Relaxed point defects in CuAlO2 (I-42d)

Each is one defect in a periodic cell, named by the atoms that it adds and removes. Nearby atoms may have rearranged, and its site needn't be the most stable one. Unless it was free, the lattice is the bulk crystal's, which may come from another functional.

Al in place of one Cu atom (Al21Cu19O40, charge +2), loosely relaxed in r2SCAN:
80
Lattice="-4.5509 0 8.437 -9.1018 4.5509 0 -6.8263 -6.8263 -4.2185" pbc="T T T"
O -14.63 -1.367 -3.401
O -12.77 -3.385 -3.225
Al -13.61 -2.263 -2.164
Al -9.098 -2.291 -2.17
Cu -11.363 -4.586 -1.843
Cu -6.91 -4.493 -1.711
O -3.426 -1.41 -1.165
O -7.913 -6.049 -1.145
O -14.743 -3.104 -1.116
O -10.285 -3.089 -1.132
O -5.737 -3.082 -1.072
O -12.548 -1.37 -1.099
O -7.998 -1.449 -1.089
O -10.244 1.412 -1.117
Al -11.434 -2.267 -0.054
Cu -13.711 0.017 -0.056
Al -11.366 2.329 -0.124
Al -6.885 -2.272 -0.001
Al -15.829 -2.228 -0.027
Cu -9.039 0.058 0.023
Al -6.86 2.302 0.02
Cu -9.134 -4.485 0.08
Cu -4.53 -0.117 0.22
O -10.401 3.609 0.795
O -10.548 -5.714 1.03
O -12.255 -3.445 0.997
O -10.569 -1.114 0.962
O -6.05 -1.134 1.048
O -3.116 1.095 0.99
O -12.144 1.245 1.005
O -7.689 -3.428 1.057
O -15.019 -1.127 1.078
O -7.691 1.187 1.099
Cu -18.077 -2.147 1.664
Cu -4.569 -2.313 1.784
Cu -9.184 -2.232 1.944
Al -11.363 0.046 2.018
Al -11.386 -4.541 2.06
Al -15.901 0.002 2.108
Al -6.886 -0.009 2.118
Al -2.274 -0.029 2.05
Cu -13.612 -2.287 2.485
Cu -9.005 2.223 2.574
O -14.653 -3.839 3.072
O -10.242 -3.72 3.105
O -17.075 -0.871 3.11
O -3.374 -0.903 3.087
O -12.526 -0.753 3.069
O -10.24 0.841 3.112
O -5.661 0.785 3.11
O -14.793 0.919 3.144
O -7.998 -0.899 3.161
O -12.273 -5.539 3.317
Al -9.14 -4.604 4.14
Cu -11.471 -2.317 4.114
Al -4.501 -0.054 4.149
Al -13.583 -4.612 4.213
Al -9.193 -0.09 4.185
Al -13.616 0.095 4.17
Cu -6.912 -2.381 4.258
Cu -6.812 2.124 4.41
Cu -11.348 2.417 4.378
Cu -15.955 -2.118 4.456
O -10.077 -1.183 5.225
O -14.417 -1.089 5.224
O -12.729 1.185 5.24
O -12.785 -3.47 5.285
O -8.405 -3.505 5.289
O -5.335 -1.153 5.258
O -8.343 1.046 5.268
O -9.828 3.454 5.271
Cu -6.9 -0.173 5.813
Cu -15.922 0.053 6.048
Al -9.17 -2.257 6.281
Al -13.626 2.244 6.311
Al -9.085 2.252 6.327
Cu -11.419 0.028 6.657
O -10.33 1.53 7.322
O -12.719 3.232 7.556
Al -13.646 4.533 8.39
